Relaxed structures: P42/nmc HfO2(100) on Fm-3m YN(100)

2 cells of HfO2(100) on 3 of YN(100), with [010] along [011]; the film is strained by +0.6% and −3.0% in the plane and +2.1% along its normal. The learned potential PET-MAD placed the film on the substrate, for up to three pairs of terminations. DFT then relaxed up to 6 Å on each side of the interface, with the rest of the substrate held and the rest of the film rigid, and the same atoms of each slab alone.

The interface (22 Hf, 30 N, 44 O and 30 Y atoms), relaxed in r2SCAN+rVV10:
126
Lattice="3.4554 0 0 0 10.3662 0 0 0 56" pbc="T T F"
Y 1.728 1.726 6.678
N 3.451 3.452 6.715
Y 1.728 5.181 6.678
N 3.451 6.907 6.715
Y 1.728 8.636 6.678
N 3.451 10.363 6.715
N 1.723 1.727 9.042
N 1.723 5.182 9.042
N 1.723 8.638 9.042
Y 0.003 0 9.06
Y 0.003 3.456 9.06
Y 0.003 6.911 9.06
N 0 0 11.513
Y 1.728 1.728 11.513
N 0 3.455 11.513
Y 1.728 5.183 11.513
N 0 6.911 11.513
Y 1.728 8.639 11.513
Y 0 0 13.956
N 1.728 1.728 13.956
Y 0 3.455 13.956
N 1.728 5.183 13.956
Y 0 6.911 13.956
N 1.728 8.639 13.956
N 0 0 16.399
Y 1.728 1.728 16.399
N 0 3.455 16.399
Y 1.728 5.183 16.399
N 0 6.911 16.399
Y 1.728 8.639 16.399
Y 0 0 18.843
N 1.728 1.728 18.843
Y 0 3.455 18.843
N 1.728 5.183 18.843
Y 0 6.911 18.843
N 1.728 8.639 18.843
N 0 0 21.286
Y 1.728 1.728 21.286
N 0 3.455 21.286
Y 1.728 5.183 21.286
N 0 6.911 21.286
Y 1.728 8.639 21.286
Y 0 0 23.729
N 1.728 1.728 23.729
Y 0 3.455 23.729
N 1.728 5.183 23.729
Y 0 6.911 23.729
N 1.728 8.639 23.729
Y 1.729 1.733 26.079
N 3.454 3.498 26.137
N 3.454 10.324 26.127
Y 1.729 5.21 26.247
Y 1.729 8.611 26.231
N 3.454 6.915 26.306
N 1.726 1.723 28.327
Y 0 0.126 28.49
Y 0.001 3.322 28.518
N 1.726 5.056 28.829
N 1.726 8.766 28.837
Y 0.001 6.933 28.995
O 3.454 0.275 30.771
O 3.454 3.12 30.802
Hf 1.727 4.537 31.048
O 3.454 5.666 30.974
O 3.454 8.104 31.026
Hf 1.726 9.417 31.061
Hf 3.455 1.793 32.453
O 1.727 0.637 32.609
O 1.726 3.214 32.694
Hf 3.454 6.928 32.746
O 1.726 5.791 32.792
O 1.726 8.375 32.837
O 3.454 2.502 34.513
Hf 1.726 4.067 34.609
O 3.454 5.13 34.606
O 3.454 7.727 34.634
O 3.454 10.328 34.628
Hf 1.726 9.316 34.685
O 1.726 0.444 36.408
Hf 3.455 1.504 36.408
O 1.726 3.062 36.407
O 1.726 5.627 36.408
Hf 3.455 6.687 36.408
O 1.726 8.245 36.407
O 3.453 2.497 38.227
Hf 1.725 4.054 38.226
O 3.453 5.115 38.227
O 3.453 7.68 38.227
Hf 1.725 9.238 38.226
O 3.453 10.298 38.227
O 1.726 0.444 40.045
Hf 3.455 1.504 40.045
O 1.726 3.062 40.044
O 1.726 5.627 40.045
Hf 3.455 6.687 40.045
O 1.726 8.245 40.044
O 3.453 2.497 41.864
Hf 1.725 4.054 41.863
O 3.453 5.115 41.864
O 3.453 7.68 41.864
Hf 1.725 9.238 41.863
O 3.453 10.298 41.864
O 1.726 0.444 43.682
Hf 3.455 1.504 43.682
O 1.726 3.062 43.682
O 1.726 5.627 43.682
Hf 3.455 6.687 43.682
O 1.726 8.245 43.682
Hf 1.725 4.133 45.374
O 3.453 5.149 45.415
Hf 1.725 9.316 45.374
O 3.453 10.332 45.415
O 3.454 2.547 45.555
O 3.454 7.73 45.555
O 1.728 3.462 47.345
O 1.728 8.645 47.345
O 1.728 0.905 47.426
O 1.728 6.088 47.426
Hf 0.001 2.078 47.674
Hf 0.001 7.261 47.674
Hf 1.727 4.722 48.938
Hf 1.727 9.905 48.938
O 3.454 3.423 49.229
O 3.454 8.606 49.229
O 0 0.703 49.313
O 0 5.886 49.313

The strained slab of P42/nmc HfO2(100) alone (22 Hf and 44 O atoms), relaxed in r2SCAN+rVV10:
66
Lattice="3.4554 0 0 0 10.3662 0 0 0 32" pbc="T T F"
O 3.453 0.697 6.747
O 3.453 5.88 6.747
O 3.453 3.412 6.824
O 3.453 8.595 6.824
Hf 1.725 4.715 7.114
Hf 1.725 9.898 7.114
Hf 3.453 2.066 8.379
Hf 3.453 7.249 8.379
O 1.725 0.889 8.63
O 1.725 6.072 8.63
O 1.725 3.448 8.696
O 1.725 8.631 8.696
O 3.453 2.546 10.489
O 3.453 7.729 10.489
O 3.453 5.148 10.627
O 3.453 10.331 10.627
Hf 1.726 4.13 10.666
Hf 1.725 9.313 10.666
O 1.725 0.437 12.362
Hf 3.454 1.498 12.362
O 1.725 3.055 12.361
O 1.725 5.621 12.362
Hf 3.454 6.681 12.362
O 1.725 8.238 12.361
O 3.451 2.49 14.181
Hf 1.724 4.048 14.18
O 3.452 5.108 14.181
O 3.451 7.674 14.181
Hf 1.724 9.231 14.18
O 3.452 10.291 14.181
O 1.725 0.437 15.999
Hf 3.454 1.498 15.999
O 1.725 3.055 15.998
O 1.725 5.621 15.999
Hf 3.454 6.681 15.999
O 1.725 8.238 15.998
O 3.451 2.49 17.818
Hf 1.724 4.048 17.817
O 3.452 5.108 17.818
O 3.451 7.674 17.818
Hf 1.724 9.231 17.817
O 3.452 10.291 17.818
O 1.725 0.437 19.636
Hf 3.454 1.498 19.636
O 1.725 3.055 19.636
O 1.725 5.621 19.636
Hf 3.454 6.681 19.636
O 1.725 8.238 19.636
Hf 1.724 4.127 21.328
Hf 1.724 9.31 21.328
O 3.452 5.142 21.369
O 3.452 10.325 21.369
O 3.453 2.54 21.509
O 3.453 7.723 21.509
O 1.727 3.455 23.299
O 1.727 8.638 23.299
O 1.726 0.898 23.381
O 1.726 6.081 23.381
Hf 3.455 2.071 23.628
Hf 3.455 7.254 23.628
Hf 1.726 4.715 24.892
Hf 1.726 9.898 24.892
O 3.453 3.416 25.183
O 3.453 8.599 25.183
O 3.454 0.696 25.267
O 3.454 5.88 25.267
